Relaxed point defects in Ba3TiZr2O9 (P-3m1)

Each is one defect in a periodic cell, named by the atoms that it adds and removes. Nearby atoms may have rearranged, and its site needn't be the most stable one. Unless it was free, the lattice is the bulk crystal's, which may come from another functional.

O in place of one Ti atom (Ba18O55Ti5Zr12, charge -2, atomic moments summing to 1.8 μB), loosely relaxed in r2SCAN:
90
Lattice="8.7617 5.0586 0 0 10.1171 0 0 0 14.3209" pbc="T T T"
O 1.434 2.458 0.052
O 7.326 7.511 0.055
Ba 0.005 10.051 0.051
Zr 2.966 8.394 1.211
Zr 8.758 8.559 1.184
Zr 5.792 13.452 1.212
O 7.187 4.194 2.264
O 1.574 9.249 2.27
O 4.286 4.205 2.418
O 2.925 6.636 2.405
Ba 5.834 6.689 2.449
O 4.471 9.265 2.418
O 5.838 11.693 2.405
Ba 2.924 11.751 2.444
O 0.001 1.578 2.469
O 1.48 4.164 2.46
O 7.28 9.222 2.463
Ba 8.759 12.013 2.467
O -0.001 0.517 3.227
Ti 2.921 5.06 3.611
Ti 5.839 10.117 3.61
Ba 5.989 3.48 4.689
O 1.495 5.82 4.724
O 4.273 5.922 4.733
Ba 2.766 8.535 4.699
O 7.261 10.876 4.73
O 4.485 10.981 4.727
O 1.584 0.971 4.822
O 2.996 3.48 4.774
O 7.176 6.023 4.825
Ba 8.758 8.388 4.792
O 5.76 8.538 4.773
O 8.755 13.386 4.842
Zr 2.987 1.737 5.941
Zr 5.773 6.796 5.94
Zr 8.76 11.773 5.932
Ba -0.001 0.023 6.91
O 1.495 2.546 7.218
O 0.001 5.002 7.213
Ba 2.919 5.07 7.183
O 5.811 5.066 7.194
O 1.462 7.547 7.21
O 7.267 7.606 7.214
O 2.95 10.127 7.194
Ba 5.837 10.125 7.183
O 7.297 12.605 7.213
O 4.423 12.656 7.247
O 4.341 7.594 7.255
Zr 5.869 3.393 8.398
Zr 8.759 8.407 8.403
Zr 2.888 8.451 8.396
Ba 2.93 1.694 9.567
O 1.502 4.228 9.626
O 4.331 4.235 9.628
O 2.899 6.685 9.631
O 8.758 6.676 9.619
Ba 5.827 6.75 9.566
O 1.403 9.302 9.617
O 4.424 9.292 9.63
O 7.255 9.288 9.625
O 5.855 11.743 9.628
Ba 8.757 11.791 9.554
O 7.354 14.36 9.618
Ti 2.918 5.059 10.742
Ti 8.76 5.067 10.707
Ti 5.841 10.119 10.741
Ba 0 3.363 11.898
O 2.898 3.414 11.908
O 1.496 5.848 11.891
O 4.334 5.872 11.876
O 7.362 5.861 11.885
Ba 2.94 8.416 11.922
O 5.864 8.474 11.906
O 1.399 10.92 11.88
O 4.429 10.932 11.877
O 7.265 10.907 11.892
Ba 5.82 13.473 11.908
O 8.76 13.527 11.887
Zr 5.867 6.715 13.081
Zr 0.001 6.779 13.055
Zr 2.891 11.769 13.08
O 5.784 4.997 14.234
O 2.975 10.058 14.238
Ba 2.94 5.055 14.309
O 1.484 7.53 14.278
O 4.432 7.533 14.282
Ba 5.818 10.108 14.309
O 8.757 10.106 14.308
O 4.324 12.592 14.283
O 7.271 12.593 14.271

O in place of one Ti atom (Ba18O55Ti5Zr12, charge -4), loosely relaxed in r2SCAN:
90
Lattice="8.7617 5.0586 0 0 10.1171 0 0 0 14.3209" pbc="T T T"
Ba 0.003 10.117 0.343
Zr 5.78 3.337 1.206
Zr 0.011 3.405 1.238
Zr 2.96 8.42 1.234
O 0.061 1.825 2.331
O 6.847 4.796 2.35
O 1.6 9.213 2.334
O 7.573 13.672 2.336
O 4.221 4.121 2.401
O 1.506 4.289 2.44
O 2.996 6.65 2.405
O 4.452 9.304 2.443
O 7.253 9.361 2.412
O 5.728 11.701 2.4
Ba 0.179 6.651 2.479
Ba 5.844 6.971 2.48
Ba 2.788 11.724 2.475
Ti 2.991 5.02 3.585
Ti 5.848 10.198 3.59
Ba 0.021 3.153 4.687
O 4.346 5.88 4.702
Ba 2.747 8.55 4.695
O 7.291 10.891 4.714
Ba 6.1 13.638 4.681
O 2.984 3.47 4.774
O 1.551 5.834 4.76
O 5.783 8.543 4.765
O 4.527 11.009 4.777
O 7.252 6.011 4.938
O 0.043 8.321 4.927
O 1.623 11.032 4.87
Zr 0.031 6.674 5.93
Zr 5.799 6.805 5.923
Zr 3.01 11.853 5.944
Ba 0.026 10.124 6.918
O 1.487 2.539 7.215
Ba 2.939 5.066 7.169
O 5.821 5.074 7.208
O 1.466 7.55 7.246
O 7.246 7.654 7.248
O 2.999 10.134 7.214
Ba 5.861 10.127 7.173
O 7.28 12.58 7.206
O 4.389 2.573 7.296
O 0.028 5.038 7.269
O 4.346 7.561 7.268
Zr 0.012 3.343 8.403
Zr 2.907 8.454 8.401
Zr 5.891 13.517 8.394
O 0.004 1.637 9.629
O 1.535 4.225 9.626
O 4.363 4.279 9.631
Ba 0.015 6.74 9.561
O 2.904 6.701 9.635
Ba 5.847 6.755 9.564
O 1.444 9.333 9.632
O 4.45 9.29 9.624
O 7.278 9.313 9.634
Ba 2.949 11.817 9.568
O 5.849 11.752 9.626
O 7.381 14.351 9.618
Ti 2.936 5.073 10.743
Ti 5.866 10.119 10.745
Ti 0.018 10.123 10.754
O 1.419 0.84 11.881
Ba 0.011 3.383 11.925
O 2.959 3.429 11.887
Ba 5.847 3.375 11.91
O 1.5 5.862 11.882
O 4.323 5.918 11.873
O 7.354 5.868 11.865
Ba 2.942 8.432 11.932
O 0.038 8.489 11.863
O 5.867 8.482 11.879
O 4.434 10.929 11.882
O 7.269 10.932 11.871
Zr 5.875 6.72 13.092
Zr 2.904 11.791 13.087
Zr 8.76 11.845 13.092
O 5.751 4.987 14.199
O 7.212 12.631 14.19
O 1.48 2.592 14.264
Ba 2.934 5.059 14.308
O 1.497 7.556 14.287
O 4.447 7.593 14.274
O 7.314 7.598 14.287
O 2.941 10.103 14.272
Ba 5.843 10.121 14.311
O 8.754 10.171 14.277
O 4.369 12.608 14.293

O in place of one Ti atom (Ba18O55Ti5Zr12, charge -1, atomic moments summing to 0.9 μB), loosely relaxed in r2SCAN:
90
Lattice="8.7617 5.0586 0 0 10.1171 0 0 0 14.3209" pbc="T T T"
Ba 8.736 15.123 0.02
O 1.418 2.439 0.068
O 7.302 7.514 0.07
Zr 5.783 3.34 1.205
Zr 2.937 8.415 1.218
Zr 8.749 8.563 1.176
O 7.179 4.194 2.269
O 1.497 9.335 2.302
O 4.273 4.223 2.407
O 2.886 6.668 2.426
Ba 5.789 6.704 2.414
O 4.435 9.274 2.431
O 5.835 11.693 2.401
Ba 2.938 11.771 2.448
O 1.466 4.16 2.465
O 8.734 6.575 2.524
O 7.267 9.21 2.463
Ba 8.746 11.991 2.471
O 8.717 5.541 3.286
Ti 2.921 5.057 3.614
Ti 5.84 10.122 3.615
O 1.518 5.819 4.739
O 4.319 5.904 4.716
O 7.261 6.016 4.712
Ba 2.777 8.528 4.71
O 7.269 10.872 4.727
O 4.495 10.968 4.737
Ba 5.981 13.562 4.691
O 1.584 0.972 4.822
Ba 0.022 3.363 4.805
O 2.999 3.473 4.766
O 5.789 8.513 4.758
O 8.757 13.382 4.846
Zr 2.992 1.731 5.948
Zr 0.01 6.717 5.937
Zr 5.798 6.788 5.935
Ba 0.028 10.123 6.949
O 5.865 5.052 7.149
O 1.513 2.54 7.23
O 0.009 4.992 7.212
Ba 2.927 5.06 7.181
O 1.488 7.542 7.201
O 4.384 7.575 7.2
O 7.304 7.578 7.175
O 2.975 10.116 7.188
Ba 5.854 10.124 7.183
O 7.311 12.594 7.226
O 4.437 12.663 7.232
Zr 0.011 3.348 8.403
Zr 2.901 8.448 8.398
Zr 5.881 13.506 8.398
O 1.505 4.232 9.63
O 4.343 4.246 9.62
Ba 0.003 6.73 9.554
O 2.918 6.687 9.616
Ba 5.841 6.746 9.569
O 8.76 6.67 9.618
O 1.417 9.299 9.602
O 4.435 9.28 9.617
O 7.254 9.274 9.62
O 5.852 11.743 9.627
Ba 2.94 11.811 9.571
O 7.361 14.364 9.616
Ti 0.002 0.01 10.705
Ti 2.921 5.063 10.742
Ti 5.844 10.12 10.741
O 1.394 0.805 11.879
O 2.896 3.42 11.911
Ba 5.815 3.361 11.907
O 1.501 5.865 11.892
O 4.327 5.883 11.885
O 7.346 5.874 11.889
Ba 2.934 8.424 11.913
Ba 8.756 8.424 11.904
O 5.85 8.478 11.917
O 4.42 10.929 11.88
O 7.265 10.905 11.885
O 8.761 13.531 11.888
Zr 5.855 6.723 13.079
Zr 2.885 11.774 13.077
Zr 8.754 11.841 13.05
O 5.77 5.011 14.242
Ba 2.923 5.059 14.313
O 1.45 7.552 14.308
O 4.381 7.554 14.316
O 2.947 10.067 14.253
Ba 5.81 10.111 14.309
O 8.751 10.109 14.31
O 4.31 12.596 14.292
O 7.256 12.597 14.262

O in place of one Ti atom (Ba18O55Ti5Zr12, charge -3, atomic moments summing to 0.9 μB), loosely relaxed in r2SCAN:
90
Lattice="8.7617 5.0586 0 0 10.1171 0 0 0 14.3209" pbc="T T T"
O 4.374 12.63 0.004
Ba 0.048 10.139 0.13
Zr 0.005 3.394 1.221
Zr 2.946 8.418 1.217
Zr 5.782 13.454 1.186
O 8.747 6.827 2.277
O 1.513 9.188 2.273
O 1.546 4.234 2.425
O 4.344 4.207 2.446
O 6.983 4.802 2.397
O 2.975 6.659 2.411
O 4.433 9.336 2.43
O 7.256 9.348 2.415
O 5.814 11.754 2.434
Ba 0.171 6.613 2.459
Ba 5.809 6.958 2.468
Ba 2.758 11.707 2.473
O 7.607 13.741 2.458
Ti 2.973 5.03 3.615
Ti 5.845 10.177 3.613
Ba 0.001 3.138 4.685
O 1.523 5.8 4.745
O 4.29 5.912 4.743
Ba 2.716 8.544 4.694
O 7.269 10.867 4.743
O 3.013 3.464 4.764
Ba 6.007 3.472 4.777
O 5.772 8.534 4.751
O 1.602 11.039 4.837
O 4.512 11.002 4.761
O 7.208 5.986 4.911
O 0.024 8.31 4.918
Zr 0.019 6.669 5.936
Zr 5.787 6.799 5.937
Zr 2.986 11.839 5.95
Ba 0.01 10.117 6.896
O 1.504 2.55 7.217
Ba 2.93 5.069 7.185
O 5.809 5.078 7.216
O 1.474 7.537 7.236
O 7.264 7.631 7.233
O 2.978 10.139 7.213
Ba 5.851 10.117 7.185
O 7.297 12.589 7.219
O 4.424 2.561 7.256
O 0.018 5.029 7.277
O 4.36 7.594 7.284
Zr 0.012 3.343 8.401
Zr 2.902 8.452 8.397
Zr 5.884 13.512 8.403
O 0.015 1.635 9.635
Ba 2.944 1.699 9.568
O 1.53 4.228 9.631
O 4.356 4.258 9.631
Ba 0.012 6.741 9.564
O 2.918 6.7 9.636
Ba 5.846 6.756 9.564
O 1.43 9.321 9.632
O 4.432 9.315 9.631
O 7.269 9.306 9.634
O 5.854 11.758 9.631
O 7.371 14.366 9.627
Ti 2.935 5.069 10.739
Ti 0.014 10.122 10.729
Ti 5.859 10.12 10.74
O 1.429 0.827 11.896
Ba 0.014 3.387 11.919
O 2.96 3.431 11.898
O 1.509 5.863 11.877
O 4.337 5.899 11.877
O 7.37 5.876 11.881
Ba 2.945 8.431 11.924
O 0.027 8.498 11.877
O 5.848 8.487 11.875
O 4.448 10.949 11.897
O 7.269 10.933 11.884
Ba 5.859 13.496 11.909
Zr 5.872 6.734 13.078
Zr 0.011 6.773 13.076
Zr 2.913 11.796 13.073
O 5.809 5.011 14.228
O 1.524 7.557 14.245
O 7.268 12.668 14.242
O 1.478 2.576 14.265
O 0.013 5.119 14.287
Ba 2.935 5.068 14.309
O 4.448 7.582 14.281
O 7.316 7.638 14.251
O 2.957 10.11 14.273
Ba 5.855 10.117 14.311

Ba in place of one O atom (Ba19O53Ti6Zr12, charge +4), loosely relaxed in r2SCAN:
90
Lattice="8.7617 5.0586 0 0 10.1171 0 0 0 14.3209" pbc="T T T"
O 1.491 7.589 0.002
O 4.41 7.569 0.037
O 2.938 10.117 0.015
O 8.689 10.126 0.09
O 7.281 7.656 0.162
Zr 0.336 3.278 0.9
Zr 2.938 8.434 1.218
Zr 5.854 13.362 1.169
O 0.085 1.617 2.272
Ba 5.432 6.221 2.261
Ba 2.858 1.688 2.394
O 4.217 4.039 2.416
O 2.851 6.629 2.406
Ba 0.074 6.865 2.388
O 5.943 11.581 2.372
O 7.302 14.331 2.443
O 1.231 4.193 2.517
O 1.421 9.306 2.472
O 4.533 9.285 2.498
Ba 7.165 8.552 2.856
Ti 8.742 5.106 3.557
Ti 2.813 5.043 3.669
Ti 5.52 10.425 3.801
O 7.279 6.201 4.485
O 7.237 10.831 4.611
O 1.458 5.912 4.719
O 4.273 5.864 4.691
O 4.299 11.259 4.702
O 1.356 0.867 4.761
O 2.84 3.491 4.807
Ba 5.824 3.512 4.798
Ba 2.838 8.41 4.779
O 5.674 8.649 4.831
O 8.662 13.627 4.759
Ba 0.271 3.4 5.19
Zr 5.83 6.81 5.941
Zr 8.726 11.849 5.96
Zr 2.86 1.708 6.082
O 5.9 5.064 7.079
O 1.428 7.615 7.14
O 2.97 10.098 7.13
O 7.246 12.617 7.13
O 4.364 2.552 7.193
O 0.009 5.084 7.195
Ba 2.946 5.11 7.239
Ba 8.744 5.059 7.222
O 4.353 7.551 7.168
O 7.308 7.607 7.165
O 1.463 2.521 7.289
Ba 5.853 10.124 7.262
Zr 5.851 3.396 8.412
Zr 2.929 8.423 8.425
Zr 8.749 8.447 8.494
O 1.51 4.251 9.633
O 4.356 4.3 9.561
O 7.361 4.252 9.596
O 2.905 6.703 9.616
Ba 5.846 6.736 9.586
O 8.745 6.71 9.64
Ba 0.023 6.765 9.572
O 1.416 9.327 9.571
O 4.457 9.287 9.579
O 7.258 9.312 9.6
Ba 2.952 11.798 9.579
O 5.858 11.755 9.602
Ti 2.955 5.031 10.739
Ti 0.044 10.109 10.749
Ti 5.882 10.118 10.711
Ba 0.027 3.358 11.836
O 3.025 3.391 11.818
O 1.545 5.813 11.943
O 4.376 5.886 11.904
Ba 2.952 8.381 11.898
O 0.036 8.453 11.871
O 5.902 8.454 11.896
O 1.462 10.901 11.864
O 4.497 10.858 11.861
O 7.295 10.91 11.879
Ba 5.897 13.501 11.892
O 7.41 5.867 11.958
Zr 3.04 11.714 12.966
Zr 0.034 6.734 13.058
Zr 5.889 6.741 13.073
O 1.654 2.598 14.11
Ba 3.013 5.085 14.199
Ba 5.843 10.105 14.154
O 5.829 4.987 14.304
Ba 0.007 10.023 14.294
O 4.446 12.553 14.267
O 7.344 12.633 14.311

Ba in place of one Zr atom (Ba19O54Ti6Zr11, charge -2), loosely relaxed in r2SCAN:
90
Lattice="8.7617 5.0586 0 0 10.1171 0 0 0 14.3209" pbc="T T T"
O 4.339 2.592 0.002
O 7.254 12.553 0.011
Ba 8.755 15.169 0.004
Zr 2.924 8.431 1.245
Zr 5.839 13.483 1.296
Ba 8.751 8.443 1.413
O 1.949 4.259 2.433
Ba 0.043 6.779 2.417
Ba 5.792 6.753 2.409
O 7.036 9.755 2.415
Ba 2.924 11.773 2.407
O 4.535 4.425 2.499
O 8.494 6.332 2.482
O 2.913 6.765 2.496
O 1.46 9.312 2.461
O 4.388 9.277 2.469
O 5.562 11.865 2.536
O 7.393 14.098 2.495
Ti 2.985 5.085 3.631
Ti 0.002 10.05 3.635
Ti 5.785 10.157 3.625
O 1.378 0.872 4.729
O 1.475 5.796 4.74
O 5.934 8.47 4.695
O 3.008 3.44 4.774
Ba 5.843 3.373 4.784
O 7.33 5.764 4.824
O 4.359 5.965 4.789
O 0.079 8.403 4.768
Ba 2.924 8.429 4.771
O 4.335 10.885 4.799
O 7.19 10.985 4.8
Ba 0.003 3.37 4.88
Zr 2.916 1.695 5.945
Zr 5.859 6.743 5.943
Zr 8.756 11.785 5.945
O 1.457 2.587 7.146
Ba 2.93 5.06 7.186
O 5.781 5.084 7.206
O 1.495 7.528 7.16
O 7.342 7.578 7.152
O 4.421 7.67 7.15
Ba -0.001 10.104 7.19
O 2.838 10.131 7.181
Ba 5.839 10.123 7.186
O 8.718 10.101 7.173
O 4.396 12.606 7.178
O 7.334 12.696 7.175
Zr 0.001 3.37 8.434
Zr 5.842 3.373 8.419
Zr 2.922 8.428 8.399
O 2.995 6.68 9.535
O 0.037 1.623 9.561
O 4.318 4.192 9.585
O 1.491 4.263 9.576
O 7.327 4.264 9.58
Ba 5.837 6.734 9.56
O 1.382 9.233 9.562
O 7.241 9.26 9.584
O 4.397 9.35 9.554
O 5.884 11.744 9.561
Ba 2.932 11.803 9.559
Ba 8.755 11.811 9.558
Ti 2.9 5.07 10.745
Ti 0.022 10.122 10.748
Ti 5.839 10.093 10.743
O 4.323 5.823 11.826
O 7.364 5.898 11.841
O 1.546 5.991 11.768
O 5.731 8.473 11.795
O 1.481 10.86 11.779
O 7.259 10.918 11.843
O 4.48 10.964 11.822
O 8.713 13.587 11.846
O 2.888 3.441 11.862
Ba 2.92 8.431 11.901
Ba 5.841 13.485 11.906
Ba 0 3.363 11.971
Zr 5.815 6.706 13.066
Zr 2.956 11.796 13.068
Zr 8.747 11.839 13.069
O 1.446 2.271 14.114
O 0.232 5.14 14.054
O 7.097 7.715 14.097
O 5.926 5.04 14.305
Ba 2.934 5.057 14.312
O 4.298 7.474 14.307
O 1.408 7.698 14.314
O 3.051 10.081 14.279
Ba 5.828 10.122 14.298

Ba in place of one Zr atom (Ba19O54Ti6Zr11, charge -1, atomic moments summing to 0.9 μB), relaxed in r2SCAN:
90
Lattice="8.7617 5.0586 0 0 10.1171 0 0 0 14.3209" pbc="T T T"
Ba 0.003 0.063 0.019
Ba 2.875 5.027 0.023
O 4.367 7.522 0.01
O 7.299 12.577 0.036
Zr 5.851 3.384 1.214
Zr 2.939 8.439 1.244
Ba 8.49 8.585 1.471
O 6.873 10.233 2.206
Ba 2.841 1.689 2.382
Ba 5.759 6.636 2.409
Ba 0.105 6.87 2.428
O 1.792 4.245 2.521
O 4.464 4.293 2.461
O 8.702 6.435 2.541
O 2.945 6.707 2.462
O 4.404 9.24 2.514
O 1.467 9.272 2.457
O 7.37 14.223 2.47
O 5.576 11.859 2.577
Ti 2.95 5.056 3.632
Ti 8.76 15.132 3.641
Ti 5.727 10.105 3.706
O 6.064 8.42 4.554
O 4.407 5.932 4.744
O 0.072 8.384 4.748
O 3.024 3.412 4.784
O 1.535 5.817 4.779
O 7.364 5.759 4.817
Ba 2.889 8.399 4.781
O 4.398 10.837 4.835
O 1.425 10.92 4.775
O 7.23 10.906 4.791
Ba 5.857 13.486 4.79
Ba 0.076 3.34 4.913
Zr 5.87 6.724 5.945
Zr 8.749 11.771 5.949
Zr 2.916 11.796 5.971
O 7.336 7.591 7.145
O 4.422 7.681 7.086
O 1.466 2.566 7.15
Ba 2.93 5.054 7.197
O 5.8 5.083 7.189
O 1.479 7.548 7.174
Ba 0.012 10.087 7.202
O 2.871 10.132 7.204
Ba 5.854 10.117 7.224
O 8.748 10.097 7.188
O 4.404 12.606 7.177
O 7.318 12.672 7.153
Zr 0.002 3.365 8.446
Zr 2.919 8.425 8.4
Zr 5.837 13.484 8.415
O 3.006 6.668 9.52
O 7.361 14.348 9.549
O 0.035 1.611 9.559
O 1.511 4.244 9.569
O 4.34 4.19 9.588
Ba 5.829 6.735 9.553
O 1.425 9.252 9.594
O 4.431 9.318 9.552
O 7.254 9.265 9.6
O 5.877 11.731 9.553
Ba 2.917 11.796 9.578
Ba 8.757 11.811 9.558
Ti 2.888 5.074 10.75
Ti 5.822 10.112 10.728
Ti 8.734 5.058 10.752
O 1.531 5.99 11.744
O 4.303 5.824 11.834
O 7.297 5.849 11.774
O 5.748 8.48 11.828
O 4.434 10.952 11.81
O 2.872 3.442 11.875
Ba 5.819 3.363 11.89
Ba 2.896 8.446 11.897
O 1.406 10.913 11.863
O 7.233 10.945 11.852
O 8.723 13.585 11.85
Ba 8.745 8.432 11.967
Zr 5.787 6.717 13.045
Zr 2.888 1.707 13.085
Zr 8.755 11.844 13.074
O 0.225 5.114 14.029
O 7.248 7.51 14.047
Ba 5.76 10.137 14.148
O 1.539 2.403 14.309
O 5.872 5.025 14.293
O 1.454 7.667 14.302
O 3.021 10.088 14.289
O 4.415 12.65 14.277

Zr in place of one O atom (Ba18O53Ti6Zr13, charge +2), loosely relaxed in r2SCAN:
90
Lattice="8.7617 5.0586 0 0 10.1171 0 0 0 14.3209" pbc="T T T"
O 1.438 7.649 0.014
O 3.026 10.107 0.046
Ba 8.753 15.162 0.007
O 7.118 7.655 0.322
Zr 0.141 3.41 1.133
Zr 5.867 13.342 1.141
Zr 2.908 8.403 1.199
Ba 5.297 6.095 2.091
Ba 2.877 1.699 2.407
O 4.231 4 2.404
O 2.814 6.687 2.427
Ba 0.04 6.804 2.414
O 4.88 8.983 2.418
O 5.883 11.705 2.362
O 7.35 14.334 2.387
O 1.461 4.246 2.478
O 8.685 6.816 2.467
O 1.485 9.383 2.456
Zr 6.723 8.004 3.063
Ti 8.727 5.132 3.565
Ti 2.821 5.038 3.659
Ti 5.859 10.366 3.704
O 7.249 6.085 4.549
O 1.477 5.903 4.736
O 4.294 5.897 4.703
Ba 2.912 8.454 4.749
O 4.27 10.875 4.698
O 7.27 11.136 4.722
O 1.342 0.907 4.758
Ba 5.827 3.446 4.767
O 2.901 3.466 4.782
O 8.728 13.664 4.753
O 6.03 8.651 4.93
Ba 0.206 3.458 4.967
Zr 5.827 6.779 5.93
Zr 0.006 6.841 5.969
Zr 2.921 11.798 5.965
O 5.867 5.074 7.122
O 1.504 7.627 7.144
O 4.431 12.644 7.133
Ba 0.011 0.041 7.193
O 1.495 2.583 7.207
Ba 2.944 5.096 7.196
O 4.386 7.624 7.152
O 7.347 7.55 7.183
Ba 5.859 10.143 7.224
O 2.913 10.15 7.201
O 8.759 10.159 7.165
O 7.344 12.698 7.209
Zr 0.001 3.39 8.419
Zr 5.854 3.4 8.394
Zr 2.941 8.455 8.408
O 0.038 1.661 9.623
Ba 2.935 1.702 9.563
O 1.51 4.279 9.617
O 4.325 4.252 9.568
O 7.333 4.298 9.623
O 2.937 6.7 9.595
Ba 0.017 6.771 9.561
Ba 5.867 6.763 9.566
O 1.406 9.305 9.594
O 4.452 9.303 9.607
O 7.258 9.305 9.593
O 5.862 11.767 9.596
Ti 2.942 5.068 10.704
Ti 0.028 10.13 10.737
Ti 5.868 10.137 10.725
Ba 0.035 3.381 11.857
O 2.933 3.417 11.883
Ba 5.857 3.382 11.883
O 1.558 5.893 11.903
O 4.394 5.876 11.854
Ba 2.948 8.413 11.899
O 5.887 8.488 11.923
O 1.461 10.891 11.88
O 4.462 10.917 11.869
O 7.299 10.93 11.857
O 8.758 13.554 11.882
O 7.425 5.949 11.952
Zr 0.021 6.762 13.029
Zr 2.961 11.753 13.032
Zr 5.858 6.746 13.064
Ba 2.903 5.013 14.165
O 5.859 4.951 14.198
O 1.46 2.428 14.295
O 0.022 5.063 14.296
O 4.281 7.461 14.27
Ba 5.848 10.08 14.262
O 4.384 12.613 14.268
O 7.315 12.573 14.288

Zr in place of one O atom (Ba18O53Ti6Zr13, charge +4), loosely relaxed in r2SCAN:
90
Lattice="8.7617 5.0586 0 0 10.1171 0 0 0 14.3209" pbc="T T T"
Ba 2.94 5.191 0.046
O 4.473 12.582 0.015
O 7.356 12.734 0.037
O 1.517 2.719 0.14
O 5.804 5.122 0.086
O 0.055 5.189 0.069
Ba 8.534 5.184 0.35
Zr 5.852 3.379 1.32
Zr 8.747 8.526 1.321
Zr 2.945 8.434 1.359
O 4.279 4.244 2.424
O 2.897 6.735 2.374
O 1.387 9.325 2.424
O 4.392 9.392 2.374
O 7.207 9.351 2.432
Ba 2.892 1.721 2.484
O 1.463 4.314 2.52
O 7.305 4.279 2.515
Ba 5.831 6.781 2.462
O 8.737 6.764 2.489
O 5.844 11.788 2.477
Ba 8.748 11.847 2.452
Ti 2.913 5.015 3.629
Ti 5.86 10.159 3.605
Ti 0.002 0.017 3.678
O 2.922 3.435 4.74
O 4.353 5.879 4.701
O 5.831 8.489 4.709
O 1.424 10.924 4.738
O 4.433 10.934 4.737
O 7.265 10.937 4.726
Ba 5.851 3.38 4.782
O 1.546 5.923 4.755
O 7.377 5.893 4.769
Ba 2.93 8.425 4.772
Ba 8.755 8.436 4.77
O 8.759 13.566 4.757
Zr 0.016 6.733 5.931
Zr 5.836 6.74 5.915
Zr 2.942 11.779 5.93
Ba 2.953 5.042 7.126
O 4.373 7.587 7.126
Ba 5.861 10.087 7.103
Ba 8.756 15.156 7.129
O 1.471 2.484 7.158
O 0.052 5.046 7.162
O 5.859 5.029 7.177
O 1.427 7.637 7.185
O 7.289 7.592 7.19
O 2.929 10.109 7.165
O 4.382 12.605 7.18
O 7.299 12.58 7.2
Zr 0.064 3.345 8.314
Zr 2.918 8.429 8.32
Zr 5.827 13.412 8.365
O 2.957 6.555 9.431
Ba 5.91 6.649 9.439
O 0.003 1.611 9.599
O 1.534 4.159 9.588
O 4.357 4.186 9.583
Ba 0.075 6.755 9.556
O 4.544 9.254 9.553
O 7.349 9.357 9.581
Ba 2.941 11.7 9.603
O 7.391 14.309 9.593
O 1.52 9.315 9.744
O 5.772 11.731 9.716
Ti 2.932 4.904 10.632
Ti 8.636 5.101 10.642
Ti 6.008 10.01 10.598
Ba 3.452 7.834 11.464
O 2.95 3.351 11.79
O 7.269 5.828 11.828
O 5.958 8.479 11.833
Ba 5.896 3.406 11.936
O 4.43 5.686 11.905
O 1.514 5.86 11.858
Ba 8.752 8.487 11.934
O 7.211 10.991 11.925
O 0.098 8.601 11.965
O 1.136 1.035 12.146
O 3.706 10.436 12.284
Zr 1.905 9.489 12.774
Zr 5.915 6.723 13.139
Zr 8.744 11.808 13.081
Zr 2.908 1.998 13.241
O 1.559 7.881 14.107
O 4.349 7.739 14.21
O 7.343 7.627 14.317
Ba 5.852 10.118 14.304

Zr in place of one O atom (Ba18O53Ti6Zr13, charge +6), loosely relaxed in r2SCAN:
90
Lattice="8.7617 5.0586 0 0 10.1171 0 0 0 14.3209" pbc="T T T"
O 5.947 5.033 0.005
O 0.1 5.079 0.015
Ba 2.969 5.156 0.032
Ba 5.885 10.099 0.062
O 7.382 12.601 0.135
O 1.568 2.575 0.223
Ba 8.603 5.135 0.382
Zr 2.971 8.446 1.202
Zr 5.863 13.456 1.296
Zr 0.001 3.446 1.358
O 2.879 6.779 2.29
O 1.439 9.369 2.303
O 4.389 9.377 2.309
O 4.298 4.268 2.375
Ba 5.812 6.768 2.446
O 7.224 9.349 2.406
Ba 2.942 1.704 2.512
O 1.484 4.314 2.505
O 7.322 4.265 2.494
O 8.738 6.747 2.499
Ba 0.03 6.789 2.457
O 5.805 11.776 2.49
Ti 0.007 0.034 3.643
Ti 2.934 5.019 3.605
Ti 5.877 10.162 3.606
O 2.961 3.438 4.705
O 4.355 5.913 4.674
Ba 2.94 8.432 4.68
O 0.054 8.511 4.713
O 5.841 8.489 4.682
O 1.443 10.921 4.714
O 7.281 10.941 4.708
Ba 0.012 3.401 4.755
Ba 5.862 3.389 4.758
O 1.569 5.931 4.755
O 7.386 5.881 4.764
O 4.435 10.895 4.753
Zr 0.04 6.776 5.917
Zr 5.852 6.757 5.873
Zr 2.945 11.775 5.915
Ba 8.751 5.064 7.037
O 1.492 2.554 7.103
O 0.048 5.098 7.149
Ba 2.961 5.064 7.097
O 4.373 7.646 7.145
Ba 5.875 10.125 7.068
O 7.288 12.623 7.136
O 5.819 5.069 7.158
O 7.292 7.627 7.156
O 4.377 12.613 7.161
O 1.41 7.679 7.28
O 2.857 10.155 7.267
Zr 0.078 3.4 8.249
Zr 2.979 8.422 8.341
Zr 5.823 13.434 8.315
Ba 5.853 6.695 9.374
O 0.072 1.605 9.463
O 3.01 6.618 9.527
Ba 2.929 11.803 9.494
O 7.42 14.345 9.474
O 1.549 4.194 9.58
O 4.351 4.193 9.575
Ba 0.09 6.769 9.557
O 7.381 9.331 9.555
O 4.506 9.33 9.661
O 5.803 11.751 9.683
O 1.589 9.259 10.232
Ti 8.495 5.235 10.528
Ti 2.946 4.957 10.631
Ti 6.086 10.041 10.559
O 7.261 5.982 11.672
Ba 3.649 7.89 11.672
O 2.955 3.318 11.832
O 1.502 5.931 11.841
Ba 5.839 3.411 11.907
Ba 0.011 3.453 11.896
O 4.454 5.685 11.899
O 5.999 8.591 11.899
O 7.182 11.001 11.91
O 1.175 1.058 12.097
O 8.485 13.698 12.054
Zr 1.533 9.29 12.338
Zr 8.698 11.727 13.117
Zr 6.004 6.692 13.195
Zr 2.834 1.926 13.271
O 3.049 10.022 13.679
O 1.521 7.884 13.949
O 4.498 12.56 14.237
O 4.475 7.556 14.278
O 7.438 7.575 14.302
